Relaxed structures from a DFT study of NH3 adsorbed on Ir(111) precovered with 7.8 NH per nm²

They can include metastable forms and reference structures, such as a clean host or a free molecule. Learned potentials proposed many of the starting structures, and made any amorphous part.

A slab (H11Ir96N9), relaxed in rev-vdW-DF2 with the first 64 atoms held:
116
Lattice="10.9144 0 0 -5.4572 9.4522 0 0 0 30" pbc="T T F"
Ir 1.364 0.788 6
Ir 4.093 0.788 6
Ir 6.822 0.788 6
Ir 9.55 0.788 6
Ir 0 3.151 6
Ir 2.729 3.151 6
Ir 5.457 3.151 6
Ir 8.186 3.151 6
Ir -1.364 5.514 6
Ir 1.364 5.514 6
Ir 4.093 5.514 6
Ir 6.822 5.514 6
Ir -2.729 7.877 6
Ir 0 7.877 6
Ir 2.729 7.877 6
Ir 5.457 7.877 6
Ir 0 0 8.228
Ir 2.729 0 8.228
Ir 5.457 0 8.228
Ir 8.186 0 8.228
Ir -1.364 2.363 8.228
Ir 1.364 2.363 8.228
Ir 4.093 2.363 8.228
Ir 6.822 2.363 8.228
Ir -2.729 4.726 8.228
Ir 0 4.726 8.228
Ir 2.729 4.726 8.228
Ir 5.457 4.726 8.228
Ir -4.093 7.089 8.228
Ir -1.364 7.089 8.228
Ir 1.364 7.089 8.228
Ir 4.093 7.089 8.228
Ir 0 1.575 10.456
Ir 2.729 1.575 10.456
Ir 5.457 1.575 10.456
Ir 8.186 1.575 10.456
Ir -1.364 3.938 10.456
Ir 1.364 3.938 10.456
Ir 4.093 3.938 10.456
Ir 6.822 3.938 10.456
Ir -2.729 6.301 10.456
Ir 0 6.301 10.456
Ir 2.729 6.301 10.456
Ir 5.457 6.301 10.456
Ir -4.093 8.665 10.456
Ir -1.364 8.665 10.456
Ir 1.364 8.665 10.456
Ir 4.093 8.665 10.456
Ir 1.364 0.788 12.684
Ir 4.093 0.788 12.684
Ir 6.822 0.788 12.684
Ir 9.55 0.788 12.684
Ir 0 3.151 12.684
Ir 2.729 3.151 12.684
Ir 5.457 3.151 12.684
Ir 8.186 3.151 12.684
Ir -1.364 5.514 12.684
Ir 1.364 5.514 12.684
Ir 4.093 5.514 12.684
Ir 6.822 5.514 12.684
Ir -2.729 7.877 12.684
Ir 0 7.877 12.684
Ir 2.729 7.877 12.684
Ir 5.457 7.877 12.684
Ir -1.368 2.372 14.904
Ir 1.377 2.364 14.88
Ir 4.083 2.374 14.901
Ir 6.829 2.359 14.87
Ir 0.008 4.745 14.91
Ir 2.731 4.728 14.935
Ir 5.461 4.745 14.9
Ir 8.182 4.707 14.906
Ir -1.371 7.099 14.892
Ir 1.363 7.069 14.919
Ir 4.089 7.086 14.873
Ir 6.816 7.083 14.941
Ir -2.729 9.441 14.88
Ir 0.016 9.444 14.91
Ir 5.452 9.449 14.92
Ir 2.733 9.433 14.954
Ir 0.007 1.593 17.083
Ir 2.73 1.578 17.087
Ir 5.494 1.584 17.073
Ir 8.199 1.558 17.13
Ir 1.377 3.913 17.142
Ir 6.831 3.923 17.14
Ir -2.745 6.243 17.096
Ir 4.051 3.846 17.247
Ir -1.417 3.886 17.25
Ir 2.69 6.237 17.239
Ir -4.024 8.687 17.181
Ir -1.389 8.706 17.188
Ir 1.324 8.734 17.189
Ir 4.171 8.719 17.231
Ir 0.015 6.262 17.278
Ir 5.511 6.27 17.27
N 0.046 3.084 18.438
N 5.521 3.067 18.438
N 4.09 5.445 18.444
N -0.031 7.92 18.438
N 2.724 7.922 18.373
N 2.737 0.102 18.465
N -1.456 5.502 18.452
N 5.561 7.905 18.451
N 8.168 1.584 19.299
H 2.706 7.88 19.4
H 2.724 0.056 19.491
H 0.082 3.124 19.462
H 5.438 3.094 19.46
H 4.08 5.439 19.471
H -1.462 5.5 19.478
H 5.589 7.928 19.477
H -0.044 7.955 19.464
H 7.322 1.099 19.614
H 9.01 1.107 19.637
H 8.16 2.564 19.603

A slab (H11Ir96N9), relaxed in rev-vdW-DF2 with the first 64 atoms held:
116
Lattice="10.9144 0 0 -5.4572 9.4522 0 0 0 30" pbc="T T F"
Ir 1.364 0.788 6
Ir 4.093 0.788 6
Ir 6.822 0.788 6
Ir 9.55 0.788 6
Ir 0 3.151 6
Ir 2.729 3.151 6
Ir 5.457 3.151 6
Ir 8.186 3.151 6
Ir -1.364 5.514 6
Ir 1.364 5.514 6
Ir 4.093 5.514 6
Ir 6.822 5.514 6
Ir -2.729 7.877 6
Ir 0 7.877 6
Ir 2.729 7.877 6
Ir 5.457 7.877 6
Ir 0 0 8.228
Ir 2.729 0 8.228
Ir 5.457 0 8.228
Ir 8.186 0 8.228
Ir -1.364 2.363 8.228
Ir 1.364 2.363 8.228
Ir 4.093 2.363 8.228
Ir 6.822 2.363 8.228
Ir -2.729 4.726 8.228
Ir 0 4.726 8.228
Ir 2.729 4.726 8.228
Ir 5.457 4.726 8.228
Ir -4.093 7.089 8.228
Ir -1.364 7.089 8.228
Ir 1.364 7.089 8.228
Ir 4.093 7.089 8.228
Ir 0 1.575 10.456
Ir 2.729 1.575 10.456
Ir 5.457 1.575 10.456
Ir 8.186 1.575 10.456
Ir -1.364 3.938 10.456
Ir 1.364 3.938 10.456
Ir 4.093 3.938 10.456
Ir 6.822 3.938 10.456
Ir -2.729 6.301 10.456
Ir 0 6.301 10.456
Ir 2.729 6.301 10.456
Ir 5.457 6.301 10.456
Ir -4.093 8.665 10.456
Ir -1.364 8.665 10.456
Ir 1.364 8.665 10.456
Ir 4.093 8.665 10.456
Ir 1.364 0.788 12.684
Ir 4.093 0.788 12.684
Ir 6.822 0.788 12.684
Ir 9.55 0.788 12.684
Ir 0 3.151 12.684
Ir 2.729 3.151 12.684
Ir 5.457 3.151 12.684
Ir 8.186 3.151 12.684
Ir -1.364 5.514 12.684
Ir 1.364 5.514 12.684
Ir 4.093 5.514 12.684
Ir 6.822 5.514 12.684
Ir -2.729 7.877 12.684
Ir 0 7.877 12.684
Ir 2.729 7.877 12.684
Ir 5.457 7.877 12.684
Ir 5.452 0.007 14.899
Ir 10.909 0.008 14.9
Ir 4.09 2.348 14.91
Ir 9.547 2.35 14.91
Ir 1.369 2.38 14.91
Ir 6.825 2.383 14.913
Ir -0.005 4.736 14.892
Ir 2.728 4.719 14.941
Ir 5.453 4.737 14.894
Ir 8.183 4.721 14.942
Ir -4.086 7.076 14.922
Ir -1.362 7.076 14.891
Ir 1.371 7.076 14.921
Ir 4.097 7.075 14.891
Ir -2.718 9.449 14.878
Ir 2.74 9.449 14.877
Ir -1.375 3.871 17.109
Ir 4.083 3.871 17.112
Ir -4.074 8.7 17.062
Ir -1.362 8.653 17.099
Ir 1.384 8.699 17.061
Ir 4.095 8.652 17.098
Ir 2.733 1.558 17.16
Ir 8.191 1.556 17.156
Ir -2.675 6.311 17.197
Ir -0.002 6.331 17.228
Ir 2.778 6.307 17.199
Ir 5.453 6.33 17.227
Ir -0.063 1.5 17.284
Ir 5.396 1.498 17.28
Ir 1.399 3.923 17.262
Ir 6.863 3.917 17.274
N 1.416 0.71 18.445
N 6.875 0.709 18.443
N -0.057 3.143 18.443
N 5.403 3.136 18.444
N 1.399 5.551 18.447
N 6.863 5.554 18.451
N -1.36 7.178 18.474
N 4.093 7.177 18.474
H 1.408 0.684 19.469
H 6.876 0.689 19.466
H 5.399 3.126 19.47
H -0.058 3.166 19.468
H 1.457 5.502 19.474
H 6.886 5.585 19.476
H -1.372 7.156 19.5
H 4.066 7.169 19.5
H 2.872 3.699 19.804
N 2.743 4.088 20.751
H 3.605 4.59 20.979
H 2.684 3.299 21.399

A slab (H11Ir96N9), relaxed in rev-vdW-DF2 with the first 64 atoms held:
116
Lattice="10.9144 0 0 -5.4572 9.4522 0 0 0 30" pbc="T T F"
Ir 1.364 0.788 6
Ir 4.093 0.788 6
Ir 6.822 0.788 6
Ir 9.55 0.788 6
Ir 0 3.151 6
Ir 2.729 3.151 6
Ir 5.457 3.151 6
Ir 8.186 3.151 6
Ir -1.364 5.514 6
Ir 1.364 5.514 6
Ir 4.093 5.514 6
Ir 6.822 5.514 6
Ir -2.729 7.877 6
Ir 0 7.877 6
Ir 2.729 7.877 6
Ir 5.457 7.877 6
Ir 0 0 8.228
Ir 2.729 0 8.228
Ir 5.457 0 8.228
Ir 8.186 0 8.228
Ir -1.364 2.363 8.228
Ir 1.364 2.363 8.228
Ir 4.093 2.363 8.228
Ir 6.822 2.363 8.228
Ir -2.729 4.726 8.228
Ir 0 4.726 8.228
Ir 2.729 4.726 8.228
Ir 5.457 4.726 8.228
Ir -4.093 7.089 8.228
Ir -1.364 7.089 8.228
Ir 1.364 7.089 8.228
Ir 4.093 7.089 8.228
Ir 0 1.575 10.456
Ir 2.729 1.575 10.456
Ir 5.457 1.575 10.456
Ir 8.186 1.575 10.456
Ir -1.364 3.938 10.456
Ir 1.364 3.938 10.456
Ir 4.093 3.938 10.456
Ir 6.822 3.938 10.456
Ir -2.729 6.301 10.456
Ir 0 6.301 10.456
Ir 2.729 6.301 10.456
Ir 5.457 6.301 10.456
Ir -4.093 8.665 10.456
Ir -1.364 8.665 10.456
Ir 1.364 8.665 10.456
Ir 4.093 8.665 10.456
Ir 1.364 0.788 12.684
Ir 4.093 0.788 12.684
Ir 6.822 0.788 12.684
Ir 9.55 0.788 12.684
Ir 0 3.151 12.684
Ir 2.729 3.151 12.684
Ir 5.457 3.151 12.684
Ir 8.186 3.151 12.684
Ir -1.364 5.514 12.684
Ir 1.364 5.514 12.684
Ir 4.093 5.514 12.684
Ir 6.822 5.514 12.684
Ir -2.729 7.877 12.684
Ir 0 7.877 12.684
Ir 2.729 7.877 12.684
Ir 5.457 7.877 12.684
Ir -1.358 2.363 14.933
Ir 1.373 2.365 14.858
Ir 4.092 2.361 14.934
Ir 6.817 2.357 14.906
Ir 0.006 4.731 14.86
Ir 2.737 4.724 14.939
Ir 5.46 4.73 14.867
Ir 8.188 4.717 14.929
Ir -1.365 7.096 14.889
Ir 1.37 7.082 14.934
Ir 4.1 7.086 14.864
Ir 6.823 7.08 14.934
Ir -2.723 9.446 14.886
Ir 0 9.447 14.896
Ir 2.723 9.446 14.899
Ir 5.457 9.445 14.937
Ir 2.702 1.577 17.114
Ir 8.193 1.566 17.111
Ir 1.375 3.934 17.133
Ir 6.823 3.922 17.127
Ir -0.002 6.263 17.118
Ir 5.445 6.284 17.136
Ir 4.082 8.653 17.124
Ir -0.044 1.512 17.23
Ir 5.43 1.536 17.19
Ir -1.423 3.904 17.228
Ir -2.812 6.217 17.238
Ir -4.195 8.612 17.242
Ir 1.318 8.643 17.196
Ir -1.363 8.657 17.177
Ir 4.028 3.881 17.261
Ir 2.66 6.25 17.26
N 1.399 0.786 18.431
N 5.508 3.127 18.433
N 0.028 3.151 18.408
N -1.338 5.522 18.429
N 4.118 5.516 18.438
N -2.754 7.845 18.401
N 2.737 7.912 18.432
N -0.032 9.435 18.488
N 8.177 1.548 19.284
H 0.05 3.163 19.434
H -2.741 7.846 19.428
H 1.369 0.773 19.457
H 5.443 3.103 19.457
H -1.36 5.503 19.455
H 4.108 5.507 19.463
H 2.69 7.862 19.457
H -0.093 9.403 19.516
H 7.342 1.081 19.65
H 9.023 1.053 19.585
H 8.203 2.525 19.594

A slab (H11Ir96N9), relaxed in rev-vdW-DF2 with the first 64 atoms held:
116
Lattice="10.9144 0 0 -5.4572 9.4522 0 0 0 30" pbc="T T F"
Ir 1.364 0.788 6
Ir 4.093 0.788 6
Ir 6.822 0.788 6
Ir 9.55 0.788 6
Ir 0 3.151 6
Ir 2.729 3.151 6
Ir 5.457 3.151 6
Ir 8.186 3.151 6
Ir -1.364 5.514 6
Ir 1.364 5.514 6
Ir 4.093 5.514 6
Ir 6.822 5.514 6
Ir -2.729 7.877 6
Ir 0 7.877 6
Ir 2.729 7.877 6
Ir 5.457 7.877 6
Ir 0 0 8.228
Ir 2.729 0 8.228
Ir 5.457 0 8.228
Ir 8.186 0 8.228
Ir -1.364 2.363 8.228
Ir 1.364 2.363 8.228
Ir 4.093 2.363 8.228
Ir 6.822 2.363 8.228
Ir -2.729 4.726 8.228
Ir 0 4.726 8.228
Ir 2.729 4.726 8.228
Ir 5.457 4.726 8.228
Ir -4.093 7.089 8.228
Ir -1.364 7.089 8.228
Ir 1.364 7.089 8.228
Ir 4.093 7.089 8.228
Ir 0 1.575 10.456
Ir 2.729 1.575 10.456
Ir 5.457 1.575 10.456
Ir 8.186 1.575 10.456
Ir -1.364 3.938 10.456
Ir 1.364 3.938 10.456
Ir 4.093 3.938 10.456
Ir 6.822 3.938 10.456
Ir -2.729 6.301 10.456
Ir 0 6.301 10.456
Ir 2.729 6.301 10.456
Ir 5.457 6.301 10.456
Ir -4.093 8.665 10.456
Ir -1.364 8.665 10.456
Ir 1.364 8.665 10.456
Ir 4.093 8.665 10.456
Ir 1.364 0.788 12.684
Ir 4.093 0.788 12.684
Ir 6.822 0.788 12.684
Ir 9.55 0.788 12.684
Ir 0 3.151 12.684
Ir 2.729 3.151 12.684
Ir 5.457 3.151 12.684
Ir 8.186 3.151 12.684
Ir -1.364 5.514 12.684
Ir 1.364 5.514 12.684
Ir 4.093 5.514 12.684
Ir 6.822 5.514 12.684
Ir -2.729 7.877 12.684
Ir 0 7.877 12.684
Ir 2.729 7.877 12.684
Ir 5.457 7.877 12.684
Ir 1.378 2.376 14.906
Ir 4.09 2.377 14.903
Ir 6.822 2.365 14.871
Ir 9.545 2.36 14.865
Ir 0.005 4.735 14.887
Ir 2.738 4.721 14.944
Ir 5.463 4.742 14.903
Ir 8.19 4.714 14.917
Ir -1.358 7.09 14.88
Ir 1.363 7.074 14.911
Ir 4.085 7.082 14.898
Ir 6.824 7.077 14.932
Ir -2.741 9.444 14.871
Ir -0.022 9.433 14.946
Ir 2.737 9.446 14.911
Ir 5.454 9.442 14.917
Ir -0.017 1.583 17.076
Ir 2.75 1.576 17.082
Ir 5.511 1.552 17.092
Ir 8.195 1.575 17.125
Ir -1.413 3.904 17.138
Ir -2.708 6.231 17.109
Ir 1.35 8.746 17.119
Ir 4.104 3.852 17.23
Ir 6.888 3.944 17.161
Ir -0.035 6.321 17.178
Ir 5.555 6.314 17.25
Ir -4.039 8.717 17.179
Ir 4.134 8.75 17.232
Ir 1.369 3.85 17.257
Ir 2.73 6.304 17.311
Ir -1.291 8.691 17.293
N -0.094 3.068 18.443
N 5.563 3.063 18.429
N 1.284 5.475 18.432
N 4.181 5.453 18.431
N 2.675 8.013 18.43
N 2.754 0.12 18.452
N -1.432 7.018 18.457
N 5.549 7.938 18.45
N 8.172 1.617 19.288
H 2.723 0.104 19.477
H -0.012 3.085 19.465
H 5.473 3.093 19.45
H 4.184 5.446 19.459
H 1.251 5.489 19.46
H -1.397 6.989 19.483
H 5.569 7.936 19.477
H 2.701 7.955 19.457
H 7.329 1.127 19.605
H 9.017 1.148 19.63
H 8.156 2.599 19.584

A slab (H11Ir96N9), relaxed in rev-vdW-DF2 with the first 64 atoms held:
116
Lattice="10.9144 0 0 -5.4572 9.4522 0 0 0 30" pbc="T T F"
Ir 1.364 0.788 6
Ir 4.093 0.788 6
Ir 6.822 0.788 6
Ir 9.55 0.788 6
Ir 0 3.151 6
Ir 2.729 3.151 6
Ir 5.457 3.151 6
Ir 8.186 3.151 6
Ir -1.364 5.514 6
Ir 1.364 5.514 6
Ir 4.093 5.514 6
Ir 6.822 5.514 6
Ir -2.729 7.877 6
Ir 0 7.877 6
Ir 2.729 7.877 6
Ir 5.457 7.877 6
Ir 0 0 8.228
Ir 2.729 0 8.228
Ir 5.457 0 8.228
Ir 8.186 0 8.228
Ir -1.364 2.363 8.228
Ir 1.364 2.363 8.228
Ir 4.093 2.363 8.228
Ir 6.822 2.363 8.228
Ir -2.729 4.726 8.228
Ir 0 4.726 8.228
Ir 2.729 4.726 8.228
Ir 5.457 4.726 8.228
Ir -4.093 7.089 8.228
Ir -1.364 7.089 8.228
Ir 1.364 7.089 8.228
Ir 4.093 7.089 8.228
Ir 0 1.575 10.456
Ir 2.729 1.575 10.456
Ir 5.457 1.575 10.456
Ir 8.186 1.575 10.456
Ir -1.364 3.938 10.456
Ir 1.364 3.938 10.456
Ir 4.093 3.938 10.456
Ir 6.822 3.938 10.456
Ir -2.729 6.301 10.456
Ir 0 6.301 10.456
Ir 2.729 6.301 10.456
Ir 5.457 6.301 10.456
Ir -4.093 8.665 10.456
Ir -1.364 8.665 10.456
Ir 1.364 8.665 10.456
Ir 4.093 8.665 10.456
Ir 1.364 0.788 12.684
Ir 4.093 0.788 12.684
Ir 6.822 0.788 12.684
Ir 9.55 0.788 12.684
Ir 0 3.151 12.684
Ir 2.729 3.151 12.684
Ir 5.457 3.151 12.684
Ir 8.186 3.151 12.684
Ir -1.364 5.514 12.684
Ir 1.364 5.514 12.684
Ir 4.093 5.514 12.684
Ir 6.822 5.514 12.684
Ir -2.729 7.877 12.684
Ir 0 7.877 12.684
Ir 2.729 7.877 12.684
Ir 5.457 7.877 12.684
Ir 10.908 0 14.937
Ir -1.362 2.364 14.887
Ir 1.376 2.367 14.902
Ir 4.092 2.368 14.901
Ir 6.828 2.363 14.892
Ir 0.007 4.722 14.94
Ir 2.734 4.725 14.909
Ir 5.457 4.722 14.934
Ir 8.187 4.702 14.887
Ir -4.086 7.094 14.899
Ir -1.366 7.094 14.895
Ir 1.37 7.079 14.876
Ir 4.09 7.079 14.878
Ir -2.727 9.44 14.876
Ir 0.016 9.45 14.938
Ir 2.732 9.435 14.957
Ir 2.742 1.548 17.069
Ir -0.007 1.607 17.097
Ir 5.486 1.606 17.099
Ir 8.196 1.554 17.128
Ir -2.717 6.268 17.065
Ir -0.002 6.342 17.088
Ir 5.474 6.339 17.089
Ir 1.38 3.943 17.221
Ir 4.095 3.946 17.227
Ir 6.843 3.968 17.247
Ir 2.737 6.27 17.189
Ir -4.044 8.687 17.228
Ir -1.39 8.685 17.225
Ir -1.365 3.968 17.255
Ir 1.318 8.733 17.262
Ir 4.175 8.737 17.262
N 2.747 7.898 18.404
N 2.74 0.108 18.486
N 0.012 3.099 18.467
N 5.468 3.099 18.465
N 2.731 4.735 18.497
N -2.722 4.831 18.494
N -0.054 7.825 18.459
N 5.536 7.819 18.461
N 8.201 1.584 19.297
H 2.747 7.818 19.429
H 2.744 0.078 19.513
H 0.075 3.152 19.49
H 5.413 3.152 19.489
H 2.728 4.733 19.524
H -2.728 4.898 19.521
H -0.08 7.841 19.485
H 5.56 7.836 19.486
H 7.344 1.111 19.605
H 9.029 1.06 19.6
H 8.232 2.542 19.657

A slab (H8Ir96N8), relaxed in rev-vdW-DF2 with the first 64 atoms held:
112
Lattice="10.9144 0 0 -5.4572 9.4522 0 0 0 30" pbc="T T F"
Ir 1.364 0.788 6
Ir 4.093 0.788 6
Ir 6.822 0.788 6
Ir 9.55 0.788 6
Ir 0 3.151 6
Ir 2.729 3.151 6
Ir 5.457 3.151 6
Ir 8.186 3.151 6
Ir -1.364 5.514 6
Ir 1.364 5.514 6
Ir 4.093 5.514 6
Ir 6.822 5.514 6
Ir -2.729 7.877 6
Ir 0 7.877 6
Ir 2.729 7.877 6
Ir 5.457 7.877 6
Ir 0 0 8.228
Ir 2.729 0 8.228
Ir 5.457 0 8.228
Ir 8.186 0 8.228
Ir -1.364 2.363 8.228
Ir 1.364 2.363 8.228
Ir 4.093 2.363 8.228
Ir 6.822 2.363 8.228
Ir -2.729 4.726 8.228
Ir 0 4.726 8.228
Ir 2.729 4.726 8.228
Ir 5.457 4.726 8.228
Ir -4.093 7.089 8.228
Ir -1.364 7.089 8.228
Ir 1.364 7.089 8.228
Ir 4.093 7.089 8.228
Ir 0 1.575 10.456
Ir 2.729 1.575 10.456
Ir 5.457 1.575 10.456
Ir 8.186 1.575 10.456
Ir -1.364 3.938 10.456
Ir 1.364 3.938 10.456
Ir 4.093 3.938 10.456
Ir 6.822 3.938 10.456
Ir -2.729 6.301 10.456
Ir 0 6.301 10.456
Ir 2.729 6.301 10.456
Ir 5.457 6.301 10.456
Ir -4.093 8.665 10.456
Ir -1.364 8.665 10.456
Ir 1.364 8.665 10.456
Ir 4.093 8.665 10.456
Ir 1.364 0.788 12.684
Ir 4.093 0.788 12.684
Ir 6.822 0.788 12.684
Ir 9.55 0.788 12.684
Ir 0 3.151 12.684
Ir 2.729 3.151 12.684
Ir 5.457 3.151 12.684
Ir 8.186 3.151 12.684
Ir -1.364 5.514 12.684
Ir 1.364 5.514 12.684
Ir 4.093 5.514 12.684
Ir 6.822 5.514 12.684
Ir -2.729 7.877 12.684
Ir 0 7.877 12.684
Ir 2.729 7.877 12.684
Ir 5.457 7.877 12.684
Ir -1.353 2.367 14.911
Ir 1.375 2.365 14.865
Ir 4.091 2.363 14.936
Ir 6.813 2.357 14.892
Ir -2.725 4.721 14.924
Ir 0.008 4.734 14.868
Ir 2.738 4.726 14.945
Ir 5.461 4.73 14.871
Ir -1.364 7.096 14.894
Ir 1.37 7.081 14.938
Ir 4.1 7.087 14.87
Ir 6.823 7.08 14.933
Ir -5.454 9.446 14.932
Ir -2.722 9.447 14.891
Ir -0.002 9.445 14.893
Ir 2.722 9.442 14.886
Ir 2.7 1.574 17.119
Ir 8.196 1.567 17.059
Ir 1.373 3.933 17.143
Ir 6.828 3.904 17.123
Ir -0.009 6.262 17.121
Ir 5.443 6.283 17.136
Ir 4.068 8.668 17.122
Ir -0.067 1.518 17.238
Ir 5.454 1.539 17.19
Ir -1.429 3.881 17.236
Ir -2.814 6.21 17.234
Ir -4.201 8.612 17.238
Ir -1.353 8.663 17.188
Ir 1.333 8.662 17.199
Ir 4.029 3.877 17.274
Ir 2.656 6.254 17.274
N 1.383 0.786 18.425
N 5.517 3.123 18.433
N 0.027 3.15 18.415
N -1.346 5.508 18.424
N 4.119 5.517 18.441
N -2.755 7.844 18.395
N 2.739 7.922 18.434
N -0.017 9.444 18.485
H 1.342 0.773 19.45
H -0.004 3.133 19.439
H -1.374 5.477 19.449
H -2.748 7.841 19.421
H 5.459 0.008 19.512
H 5.522 3.08 19.457
H 4.117 5.513 19.466
H 2.713 7.943 19.459
